Relaxed structures: amorphous Al0.5Be0.5O1.07N0.12 on GaN

The learned potential PET-MAD made the insulator by melting and quenching. DFT then relaxed each cell, the stacks only partly.

A periodic stack with two interfaces, and hydrogen caps where the channel is cut (Al33Be33Ga120H18N129O78), relaxed in r2SCAN:
411
Lattice="9.5674 5.5237 0 -9.5674 5.5237 0 0 0 45.9847" pbc="T T T"
Ga -1.539 2.783 0.034
Ga -1.583 8.244 0.001
Ga 3.25 5.537 0.089
Ga 6.41 5.482 0.112
Ga -4.735 8.283 0.084
Ga -6.368 5.474 0.176
N -1.61 4.644 0.538
N -3.12 1.83 0.637
N 1.633 4.563 0.589
N 0.035 7.333 0.608
N 3.227 7.388 0.641
N 1.56 10.089 0.627
N 0.039 1.84 0.664
N -4.749 4.546 0.651
N 4.815 4.598 0.724
N -6.345 7.363 0.67
N -3.172 7.352 0.71
N -1.566 10.085 0.666
Ga -1.6 4.619 2.55
Ga -3.184 1.845 2.594
Ga 0.008 1.838 2.599
Ga 3.191 1.851 2.613
Ga -4.768 4.59 2.594
Ga 1.598 4.595 2.571
Ga 4.787 4.602 2.639
Ga -3.184 7.361 2.612
Ga 0.009 7.363 2.56
Ga 3.191 7.38 2.577
Ga -1.586 10.116 2.602
Ga 1.577 10.111 2.58
N 0 0 3.237
N -4.784 2.762 3.237
N -1.595 2.762 3.237
N 1.595 2.762 3.237
N 4.784 2.762 3.237
N -6.378 5.524 3.237
N -3.189 5.524 3.237
N 0 5.524 3.237
N 3.189 5.524 3.237
N 6.378 5.524 3.237
N -1.595 8.286 3.237
N 1.595 8.286 3.237
Ga 0 0 5.194
Ga -4.784 2.762 5.194
Ga -1.595 2.762 5.194
Ga 1.595 2.762 5.194
Ga 4.784 2.762 5.194
Ga -6.378 5.524 5.194
Ga -3.189 5.524 5.194
Ga 0 5.524 5.194
Ga 3.189 5.524 5.194
Ga 6.378 5.524 5.194
Ga -1.595 8.286 5.194
Ga 1.595 8.286 5.194
N -3.189 1.841 5.834
N 0 1.841 5.834
N 3.189 1.841 5.834
N -7.973 4.603 5.834
N -4.784 4.603 5.834
N -1.595 4.603 5.834
N 1.595 4.603 5.834
N 4.784 4.603 5.834
N 7.973 4.603 5.834
N -3.189 7.365 5.834
N 0 7.365 5.834
N 3.189 7.365 5.834
Ga -3.189 1.841 7.792
Ga 0 1.841 7.792
Ga 3.189 1.841 7.792
Ga -7.973 4.603 7.792
Ga -4.784 4.603 7.792
Ga -1.595 4.603 7.792
Ga 1.595 4.603 7.792
Ga 4.784 4.603 7.792
Ga 7.973 4.603 7.792
Ga -3.189 7.365 7.792
Ga 0 7.365 7.792
Ga 3.189 7.365 7.792
N 0 0 8.432
N -4.784 2.762 8.432
N -1.595 2.762 8.432
N 1.595 2.762 8.432
N 4.784 2.762 8.432
N -6.378 5.524 8.432
N -3.189 5.524 8.432
N 0 5.524 8.432
N 3.189 5.524 8.432
N 6.378 5.524 8.432
N -1.595 8.286 8.432
N 1.595 8.286 8.432
Ga 0 0 10.389
Ga -4.784 2.762 10.389
Ga -1.595 2.762 10.389
Ga 1.595 2.762 10.389
Ga 4.784 2.762 10.389
Ga -6.378 5.524 10.389
Ga -3.189 5.524 10.389
Ga 0 5.524 10.389
Ga 3.189 5.524 10.389
Ga 6.378 5.524 10.389
Ga -1.595 8.286 10.389
Ga 1.595 8.286 10.389
N -3.189 1.841 11.029
N 0 1.841 11.029
N 3.189 1.841 11.029
N -7.973 4.603 11.029
N -4.784 4.603 11.029
N -1.595 4.603 11.029
N 1.595 4.603 11.029
N 4.784 4.603 11.029
N 7.973 4.603 11.029
N -3.189 7.365 11.029
N 0 7.365 11.029
N 3.189 7.365 11.029
H -3.189 1.841 12.049
H 0 1.841 12.049
H 3.189 1.841 12.049
H -7.973 4.603 12.049
H -1.595 4.603 12.049
H 4.784 4.603 12.049
H -3.189 7.365 12.049
H 0 7.365 12.049
H 3.189 7.365 12.049
H -3.189 1.841 16.009
H 0 1.841 16.009
H 3.189 1.841 16.009
H -7.973 4.603 16.009
H -1.595 4.603 16.009
H 4.784 4.603 16.009
H -3.189 7.365 16.009
H 0 7.365 16.009
H 3.189 7.365 16.009
N -3.189 1.841 17.029
N 0 1.841 17.029
N 3.189 1.841 17.029
N -7.973 4.603 17.029
N -4.784 4.603 17.029
N -1.595 4.603 17.029
N 1.595 4.603 17.029
N 4.784 4.603 17.029
N 7.973 4.603 17.029
N -3.189 7.365 17.029
N 0 7.365 17.029
N 3.189 7.365 17.029
Ga 0 0 17.669
Ga -4.784 2.762 17.669
Ga -1.595 2.762 17.669
Ga 1.595 2.762 17.669
Ga 4.784 2.762 17.669
Ga -6.378 5.524 17.669
Ga -3.189 5.524 17.669
Ga 0 5.524 17.669
Ga 3.189 5.524 17.669
Ga 6.378 5.524 17.669
Ga -1.595 8.286 17.669
Ga 1.595 8.286 17.669
N 0 0 19.626
N -4.784 2.762 19.626
N -1.595 2.762 19.626
N 1.595 2.762 19.626
N 4.784 2.762 19.626
N -6.378 5.524 19.626
N -3.189 5.524 19.626
N 0 5.524 19.626
N 3.189 5.524 19.626
N 6.378 5.524 19.626
N -1.595 8.286 19.626
N 1.595 8.286 19.626
Ga -3.189 1.841 20.266
Ga 0 1.841 20.266
Ga 3.189 1.841 20.266
Ga -7.973 4.603 20.266
Ga -4.784 4.603 20.266
Ga -1.595 4.603 20.266
Ga 1.595 4.603 20.266
Ga 4.784 4.603 20.266
Ga 7.973 4.603 20.266
Ga -3.189 7.365 20.266
Ga 0 7.365 20.266
Ga 3.189 7.365 20.266
N -3.189 1.841 22.223
N 0 1.841 22.223
N 3.189 1.841 22.223
N -7.973 4.603 22.223
N -4.784 4.603 22.223
N -1.595 4.603 22.223
N 1.595 4.603 22.223
N 4.784 4.603 22.223
N 7.973 4.603 22.223
N -3.189 7.365 22.223
N 0 7.365 22.223
N 3.189 7.365 22.223
Ga 0 0 22.863
Ga -4.784 2.762 22.863
Ga -1.595 2.762 22.863
Ga 1.595 2.762 22.863
Ga 4.784 2.762 22.863
Ga -6.378 5.524 22.863
Ga -3.189 5.524 22.863
Ga 0 5.524 22.863
Ga 3.189 5.524 22.863
Ga 6.378 5.524 22.863
Ga -1.595 8.286 22.863
Ga 1.595 8.286 22.863
N 0 0 24.82
N -4.784 2.762 24.82
N -1.595 2.762 24.82
N 1.595 2.762 24.82
N 4.784 2.762 24.82
N -6.378 5.524 24.82
N -3.189 5.524 24.82
N 0 5.524 24.82
N 3.189 5.524 24.82
N 6.378 5.524 24.82
N -1.595 8.286 24.82
N 1.595 8.286 24.82
Ga 3.18 1.836 25.447
Ga -1.599 4.603 25.441
Ga 7.978 4.609 25.439
Ga 0.006 7.372 25.449
Ga 1.594 10.125 25.447
Ga -0.011 1.843 25.473
Ga -3.179 1.855 25.473
Ga -4.79 4.599 25.461
Ga 1.592 4.613 25.489
Ga 4.772 4.604 25.509
Ga -3.193 7.366 25.463
Ga 3.182 7.364 25.469
N 3.134 1.828 27.377
N -3.156 1.88 27.435
N -0.047 1.852 27.436
N -7.989 4.618 27.371
N -4.811 4.593 27.412
N -1.634 4.625 27.357
N 7.975 4.631 27.373
N -3.215 7.377 27.434
N -0.011 7.408 27.375
N 3.167 7.373 27.392
N 1.55 4.626 27.462
N 4.758 4.6 27.529
Ga 1.549 2.762 28.008
Ga -9.549 5.533 28.037
Ga -6.419 5.503 28.032
Ga -3.211 5.514 28.017
Ga 6.403 5.547 28.001
Ga -0.074 5.566 28.015
Ga -1.615 8.317 27.974
Ga 4.773 8.265 28.024
Ga -1.58 2.845 28.125
Ga -4.838 8.234 28.065
Ga 1.588 8.321 28.069
Ga 3.13 5.567 28.189
O -0.634 5.965 29.737
O -5.205 7.674 29.826
O 4.762 7.794 29.826
O -1.442 8.604 29.834
O 1.544 2.663 29.874
O -1.299 3.391 29.922
O -6.425 5.258 29.908
O -3.353 5.394 29.877
O 6.798 5.714 29.854
O 0.145 10.863 29.898
O 2.98 5.783 29.99
N 1.54 8.382 29.987
Al -0.095 7.528 30.396
Be 2.99 2.648 30.45
Be -7.921 4.611 30.49
Al 8.135 4.714 30.532
Be -1.838 5.012 30.469
Al -4.892 6.008 30.55
Be 5.773 6.746 30.47
Al 3.074 7.446 30.562
Al 0.125 3.073 30.941
O 0.721 4.516 31.799
O 3.126 3.012 31.886
O 5.574 6.687 31.943
O -7.945 4.943 32.128
O -1.718 5.11 32.063
O -0.316 7.271 32.09
O -0.271 1.861 32.218
O 3.316 8.119 32.214
O -4.776 6.347 32.252
O -1.009 10.047 32.254
O 5.746 3.834 32.524
Be -0.241 5.69 32.474
Be 4.853 7.922 32.53
Al 2.192 4.248 32.697
Al -4.921 8.07 32.696
Al 0.193 0.229 32.757
Al 5.189 5.372 33.031
O -3.972 3.501 33.18
O 3.387 5.376 33.214
Al -0.757 8.529 33.243
Al 2.402 9.284 33.223
Al -2.566 4.474 33.409
Be -0.83 2.079 33.722
Be -5.225 6.047 33.844
O 0.918 8.601 34.028
O 0.402 5.733 34.052
O 1.692 3.301 34.151
O -6.051 4.703 34.2
O -5.505 7.559 34.317
O -0.316 0.725 34.43
N -1.408 3.406 34.438
Be -4.654 4.048 34.525
O -1.847 8.252 34.501
O -3.633 5.501 34.57
O 5.295 6.209 34.556
Al 0.278 4.128 34.798
Be 3.684 5.814 34.8
Be 3.126 3.157 34.87
Al 1.109 7.075 35.005
O 2.845 7.14 35.287
O 3.522 4.399 35.64
O -4.284 3.316 35.864
Al -2.47 3.157 36.014
Be 5.96 6.132 36.001
Al -2.34 8.904 36.011
Al -0.659 0.48 36.224
O 6.1 4.607 36.349
Al -3.363 5.907 36.271
O -2.181 1.448 36.413
O 0.539 4.086 36.52
O 0.134 6.857 36.508
O -0.771 9.744 36.622
Al 3.772 8.017 36.655
Be 4.552 4.645 36.766
O -1.959 4.863 36.764
O -3.044 7.539 36.917
O 4.657 6.481 37.027
Be -0.276 5.347 37.113
O 0.516 1.339 37.269
Be 1.076 2.825 37.254
O 1.954 8.748 37.297
Al 0.246 8.44 37.378
O -4.488 5.619 37.61
O 4.213 4.409 38.273
O 4.057 8.606 38.366
Be -1.973 4.836 38.465
Al -3.865 7.06 38.499
Be -4.5 4.262 38.638
N 1.798 3.022 38.728
Be 2.581 8.835 38.723
Al 4.608 6.074 38.76
Be 3.46 3.253 38.917
Be 1.025 4.339 38.862
N -0.312 5.108 38.868
Be -2.416 2.212 39.043
N -2.894 3.688 38.996
O -0.355 8.059 38.969
Al 0.802 1.467 39.147
O -2.457 6.418 39.328
Be -0.905 6.637 39.316
O 6.134 6.631 39.377
O -0.946 1.401 39.665
N -4.99 7.855 39.718
O -7.521 6.006 39.995
O 3.351 6.237 39.984
O -4.817 4.974 40.171
N 2.018 8.717 40.266
Be -3.38 4.416 40.381
O 7.024 4.349 40.508
Al 7.279 6.011 40.54
Al -5.774 6.405 40.545
Al 0.324 8.101 40.626
Be 3.213 7.666 40.688
Al -0.691 4.734 40.803
Be -7.68 4.685 40.866
Al 5.693 3.322 40.965
O -0.522 6.528 40.964
Be -2.344 6.459 41.185
O -2.348 4.867 41.421
Be 3.356 5.493 41.365
O 0.239 3.608 41.684
O 4.275 7.743 41.842
O 4.546 4.53 41.857
N -2.978 7.661 42.033
O 6.955 6.925 42.104
O -0.264 8.775 42.143
O -8.029 4.961 42.334
O 2.263 6.152 42.265
O -5.964 6.652 42.284
Be 5.605 7.731 42.609
Be -1.594 8.249 42.703
Be 0.945 9.19 43.021
Al -7.515 6.381 43.233
Al 0.171 3.533 43.395
Be 1.193 6.385 43.353
Al 3.356 7.316 43.37
Be -5.189 6.008 43.523
Al 4.96 4.634 43.582
Al 7.845 6.492 43.592
Be -3.307 7.478 43.643
O 1.492 2.44 44.02
N 1.676 7.958 43.971
O -1.295 2.677 44.135
O 0.336 5.224 44.063
O 9.314 5.667 44.131
O 4.948 8.062 44.081
O 6.471 5.476 44.207
O -3.794 6.014 44.169
O -1.831 7.98 44.215
O 5.053 3.019 44.252
O 3.719 5.693 44.281
O -6.428 5.592 44.369
Ga 1.616 8.255 45.848
Ga -4.711 2.724 45.931
Ga 0.037 5.518 45.923
Ga -3.263 5.577 45.902
Ga 1.644 2.694 45.957
Ga 9.551 5.517 45.969

A periodic stack with two interfaces, and hydrogen caps where the channel is cut (Al33Be33Ga120H18N129O78), relaxed in r2SCAN:
411
Lattice="9.5674 5.5237 0 -9.5674 5.5237 0 0 0 45.9457" pbc="T T T"
Ga 3.203 5.469 0.014
Ga -1.605 8.348 0.038
Ga -4.724 2.744 0.141
Ga -6.332 5.565 0.06
Ga -4.789 8.256 0.118
Ga 1.655 8.304 0.121
N 0.001 1.796 0.602
N -7.949 4.637 0.62
N -1.537 4.59 0.556
N 1.579 4.586 0.584
N 3.15 1.854 0.652
N -4.721 4.626 0.656
N 4.79 4.582 0.697
N 7.972 4.622 0.673
N 3.233 7.325 0.669
N 6.418 7.325 0.652
N -3.165 7.35 0.659
N 0.025 7.406 0.659
Ga 0.006 1.835 2.548
Ga 3.171 1.85 2.591
Ga -7.978 4.618 2.592
Ga -4.77 4.616 2.605
Ga -1.584 4.6 2.555
Ga 1.587 4.592 2.551
Ga 4.785 4.605 2.615
Ga 7.974 4.61 2.601
Ga -3.186 7.36 2.601
Ga -0.001 7.366 2.601
Ga 3.195 7.351 2.618
Ga 6.393 7.353 2.603
N 0 0 3.237
N -4.784 2.762 3.237
N -1.595 2.762 3.237
N 1.595 2.762 3.237
N 4.784 2.762 3.237
N -6.378 5.524 3.237
N -3.189 5.524 3.237
N 0 5.524 3.237
N 3.189 5.524 3.237
N 6.378 5.524 3.237
N -1.595 8.286 3.237
N 1.595 8.286 3.237
Ga 0 0 5.194
Ga -4.784 2.762 5.194
Ga -1.595 2.762 5.194
Ga 1.595 2.762 5.194
Ga 4.784 2.762 5.194
Ga -6.378 5.524 5.194
Ga -3.189 5.524 5.194
Ga 0 5.524 5.194
Ga 3.189 5.524 5.194
Ga 6.378 5.524 5.194
Ga -1.595 8.286 5.194
Ga 1.595 8.286 5.194
N -3.189 1.841 5.835
N 0 1.841 5.835
N 3.189 1.841 5.835
N -7.973 4.603 5.835
N -4.784 4.603 5.835
N -1.595 4.603 5.835
N 1.595 4.603 5.835
N 4.784 4.603 5.835
N 7.973 4.603 5.835
N -3.189 7.365 5.835
N 0 7.365 5.835
N 3.189 7.365 5.835
Ga -3.189 1.841 7.791
Ga 0 1.841 7.791
Ga 3.189 1.841 7.791
Ga -7.973 4.603 7.791
Ga -4.784 4.603 7.791
Ga -1.595 4.603 7.791
Ga 1.595 4.603 7.791
Ga 4.784 4.603 7.791
Ga 7.973 4.603 7.791
Ga -3.189 7.365 7.791
Ga 0 7.365 7.791
Ga 3.189 7.365 7.791
N 0 0 8.432
N -4.784 2.762 8.432
N -1.595 2.762 8.432
N 1.595 2.762 8.432
N 4.784 2.762 8.432
N -6.378 5.524 8.432
N -3.189 5.524 8.432
N 0 5.524 8.432
N 3.189 5.524 8.432
N 6.378 5.524 8.432
N -1.595 8.286 8.432
N 1.595 8.286 8.432
Ga 0 0 10.389
Ga -4.784 2.762 10.389
Ga -1.595 2.762 10.389
Ga 1.595 2.762 10.389
Ga 4.784 2.762 10.389
Ga -6.378 5.524 10.389
Ga -3.189 5.524 10.389
Ga 0 5.524 10.389
Ga 3.189 5.524 10.389
Ga 6.378 5.524 10.389
Ga -1.595 8.286 10.389
Ga 1.595 8.286 10.389
N -3.189 1.841 11.029
N 0 1.841 11.029
N 3.189 1.841 11.029
N -7.973 4.603 11.029
N -4.784 4.603 11.029
N -1.595 4.603 11.029
N 1.595 4.603 11.029
N 4.784 4.603 11.029
N 7.973 4.603 11.029
N -3.189 7.365 11.029
N 0 7.365 11.029
N 3.189 7.365 11.029
H -3.189 1.841 12.049
H 0 1.841 12.049
H 3.189 1.841 12.049
H -7.973 4.603 12.049
H -1.595 4.603 12.049
H 4.784 4.603 12.049
H -3.189 7.365 12.049
H 0 7.365 12.049
H 3.189 7.365 12.049
H -3.189 1.841 16.009
H 0 1.841 16.009
H 3.189 1.841 16.009
H -7.973 4.603 16.009
H -1.595 4.603 16.009
H 4.784 4.603 16.009
H -3.189 7.365 16.009
H 0 7.365 16.009
H 3.189 7.365 16.009
N -3.189 1.841 17.029
N 0 1.841 17.029
N 3.189 1.841 17.029
N -7.973 4.603 17.029
N -4.784 4.603 17.029
N -1.595 4.603 17.029
N 1.595 4.603 17.029
N 4.784 4.603 17.029
N 7.973 4.603 17.029
N -3.189 7.365 17.029
N 0 7.365 17.029
N 3.189 7.365 17.029
Ga 0 0 17.669
Ga -4.784 2.762 17.669
Ga -1.595 2.762 17.669
Ga 1.595 2.762 17.669
Ga 4.784 2.762 17.669
Ga -6.378 5.524 17.669
Ga -3.189 5.524 17.669
Ga 0 5.524 17.669
Ga 3.189 5.524 17.669
Ga 6.378 5.524 17.669
Ga -1.595 8.286 17.669
Ga 1.595 8.286 17.669
N 0 0 19.626
N -4.784 2.762 19.626
N -1.595 2.762 19.626
N 1.595 2.762 19.626
N 4.784 2.762 19.626
N -6.378 5.524 19.626
N -3.189 5.524 19.626
N 0 5.524 19.626
N 3.189 5.524 19.626
N 6.378 5.524 19.626
N -1.595 8.286 19.626
N 1.595 8.286 19.626
Ga -3.189 1.841 20.266
Ga 0 1.841 20.266
Ga 3.189 1.841 20.266
Ga -7.973 4.603 20.266
Ga -4.784 4.603 20.266
Ga -1.595 4.603 20.266
Ga 1.595 4.603 20.266
Ga 4.784 4.603 20.266
Ga 7.973 4.603 20.266
Ga -3.189 7.365 20.266
Ga 0 7.365 20.266
Ga 3.189 7.365 20.266
N -3.189 1.841 22.223
N 0 1.841 22.223
N 3.189 1.841 22.223
N -7.973 4.603 22.223
N -4.784 4.603 22.223
N -1.595 4.603 22.223
N 1.595 4.603 22.223
N 4.784 4.603 22.223
N 7.973 4.603 22.223
N -3.189 7.365 22.223
N 0 7.365 22.223
N 3.189 7.365 22.223
Ga 0 0 22.863
Ga -4.784 2.762 22.863
Ga -1.595 2.762 22.863
Ga 1.595 2.762 22.863
Ga 4.784 2.762 22.863
Ga -6.378 5.524 22.863
Ga -3.189 5.524 22.863
Ga 0 5.524 22.863
Ga 3.189 5.524 22.863
Ga 6.378 5.524 22.863
Ga -1.595 8.286 22.863
Ga 1.595 8.286 22.863
N 0 0 24.82
N -4.784 2.762 24.82
N -1.595 2.762 24.82
N 1.595 2.762 24.82
N 4.784 2.762 24.82
N -6.378 5.524 24.82
N -3.189 5.524 24.82
N 0 5.524 24.82
N 3.189 5.524 24.82
N 6.378 5.524 24.82
N -1.595 8.286 24.82
N 1.595 8.286 24.82
Ga 0.009 7.367 25.433
Ga 3.2 7.365 25.441
Ga -3.201 1.847 25.475
Ga -0.015 1.848 25.491
Ga 3.182 1.838 25.455
Ga -4.78 4.617 25.484
Ga -1.606 4.596 25.478
Ga 1.602 4.613 25.452
Ga 4.777 4.591 25.465
Ga 7.971 4.602 25.47
Ga -3.183 7.374 25.48
Ga 1.581 10.128 25.486
N 0.045 7.36 27.344
N 3.238 7.361 27.349
N 3.129 1.833 27.4
N 4.746 4.525 27.426
N -1.628 4.603 27.434
N 1.621 4.641 27.405
N 7.943 4.613 27.427
N -3.156 7.423 27.438
N 6.305 7.364 27.409
N -0.058 1.89 27.464
N -4.784 4.691 27.454
N 1.529 10.136 27.456
Ga 1.565 2.808 27.999
Ga 0.004 5.534 27.959
Ga 6.296 5.496 28.004
Ga 1.647 8.249 28.045
Ga -0.069 0.044 28.102
Ga -4.835 2.822 28.074
Ga -6.437 5.532 28.066
Ga 3.231 5.55 28.057
Ga -3.16 5.598 28.11
Ga -4.824 8.206 28.072
Ga -1.499 8.303 28.054
Ga -1.703 2.777 28.171
O -0.072 5.393 29.823
O -0.955 7.993 29.825
O 1.634 2.983 29.883
O -5.009 3.326 29.892
O 6.203 5.514 29.886
O -6.766 5.588 29.947
O 3.516 5.612 29.922
O 8.927 5.765 29.902
O -2.825 6.06 29.937
O -5.059 7.692 29.878
N 2.034 8.046 29.85
N -2.21 2.539 29.999
Be 7.467 6.409 30.104
Be -1.321 6.471 30.286
Be -3.663 3.187 30.537
Be 0.522 4.016 30.451
Be 2.555 6.65 30.53
Be 4.856 5.072 30.635
Be -3.803 7.072 30.64
Al 2.778 1.75 30.664
Al -6.613 3.945 30.79
Al 0.564 7.987 30.942
Al -0.015 10.901 31.515
Al -1.74 3.072 31.718
O 1.067 9.53 31.684
O 1.667 6.583 31.825
O 1.129 1.222 31.891
N -0.134 3.907 31.935
O 4.84 4.303 31.945
O -3.386 3.57 32.015
O -0.81 7.01 31.964
O -3.445 7.59 32.07
O -1.528 10.024 32.191
O -6.081 7.408 32.299
Al 0.272 5.631 32.423
Be 4.754 2.816 32.521
O -5.938 4.149 32.481
O -1.265 1.573 32.6
Al -1.924 8.317 32.585
Be 0.289 2.457 32.662
Be -4.45 4.004 33.044
Al 2.198 1.357 33.37
Be 4.66 4.726 33.428
Al 7.614 5.701 33.48
Be 2.245 6.616 33.615
O 3.578 5.816 33.654
Be 2.503 9.52 33.662
O 1.203 2.697 33.962
O 0.869 5.677 34.038
O 4.779 3.202 34.225
O 6.01 5.756 34.171
O 2.402 8.081 34.235
O -7.639 5.433 34.291
Be 4.651 6.534 34.412
O -2.051 8.383 34.366
O -3.972 4.137 34.508
O 8.82 5.208 34.617
Be -3.493 7.78 34.603
Al 0.5 4.151 34.807
O -1.162 3.601 35.028
Be -8.936 5.616 35.334
Be -2.733 3.704 35.498
Be 3.163 7.998 35.689
N -3.969 6.82 35.809
O 4.499 7.087 35.782
Al -1.232 9.356 35.768
Be -1.062 2.309 35.909
Al -4.72 5.021 35.904
Al 4.499 2.805 36.111
O -6.245 4.092 36.207
O -2.564 2.14 36.296
O 1.338 4.359 36.352
N 0.21 1.545 36.538
Al 5.855 6.067 36.476
O 0.445 9.926 36.546
O -0.708 6.087 36.59
O 5.252 4.278 36.751
O 2.064 7.401 36.817
O 7.507 5.177 36.853
Al -2.371 6.5 36.908
O 3.126 2.203 36.993
Al 0.923 5.988 37.049
Be 1.926 9.39 36.959
Al 1.466 2.758 37.123
N -3.369 4.508 37.075
O -1.961 8.327 37.107
Be 6.612 4 37.58
Al 9.084 5.711 37.571
Al -3.256 2.797 37.861
O 5.664 6.695 38.167
O 2.043 9.246 38.501
Al 2.475 7.564 38.597
O -2.6 6.566 38.744
Be 2.916 2.081 38.831
O 1.724 3.25 38.805
O 1.51 6.034 38.823
Al -3.614 5.157 38.859
Be -1.978 7.998 38.961
O 6.505 3.845 39.201
O -7.649 6.394 39.214
O 8.714 5.691 39.297
Be 4.648 6.352 39.262
O -3.118 3.502 39.47
Be 4.954 3.678 39.525
O 4.022 4.943 39.491
Al 2.274 4.639 39.642
O -5.322 7.86 39.615
Al -6.904 4.843 39.686
N 3.836 7.622 39.83
O -0.82 8.595 39.804
N -5.13 5.169 39.909
Be -1.736 9.901 40.078
Al 0.518 0.597 40.306
Al -4.5 3.532 40.677
Be -5.154 6.694 40.715
O 1.248 10.111 40.827
Be 0.207 8.934 40.867
Be 3.192 7.675 41.266
O 2.011 4.181 41.399
O 0.213 1.7 41.648
O 7.714 4.617 41.762
O -6.511 7.089 41.829
O -5.915 3.439 41.926
O 6.018 7.011 41.942
O -4.105 6.623 42.028
O -3.345 4.1 42.087
O 2.323 6.707 42.093
Al 1.706 2.596 42.171
O 4.705 4.524 42.181
O 0.045 8.4 42.299
Al 3.08 5.162 42.417
Al 6.26 5.368 42.374
Be -3.291 5.506 42.634
Be -0.987 9.424 43.041
Al -3.214 2.699 43.106
Al -5.41 6.929 43.161
Al 1.097 7.383 43.176
Al -0.231 1.502 43.407
Al -6.046 3.767 43.586
Be 4.739 4.26 43.802
N 1.234 2.486 43.931
Be -1.442 6.816 43.872
O -1.723 2.37 44.032
O 9.217 5.347 44.003
O -5.943 5.467 44.132
O -2.627 5.801 44.057
O 0.05 6.229 44.059
O -1.6 8.331 44.144
O 4.602 2.729 44.227
O -4.597 2.944 44.248
O 3.319 5.091 44.159
O 6.072 5.131 44.158
O 2.083 8.429 44.236
Ga 1.566 2.741 45.724
Ga -1.568 2.719 45.92
Ga -3.121 5.541 45.878
Ga 6.374 5.48 45.936
Ga 0.056 5.576 45.879
Ga -0.022 10.999 45.866
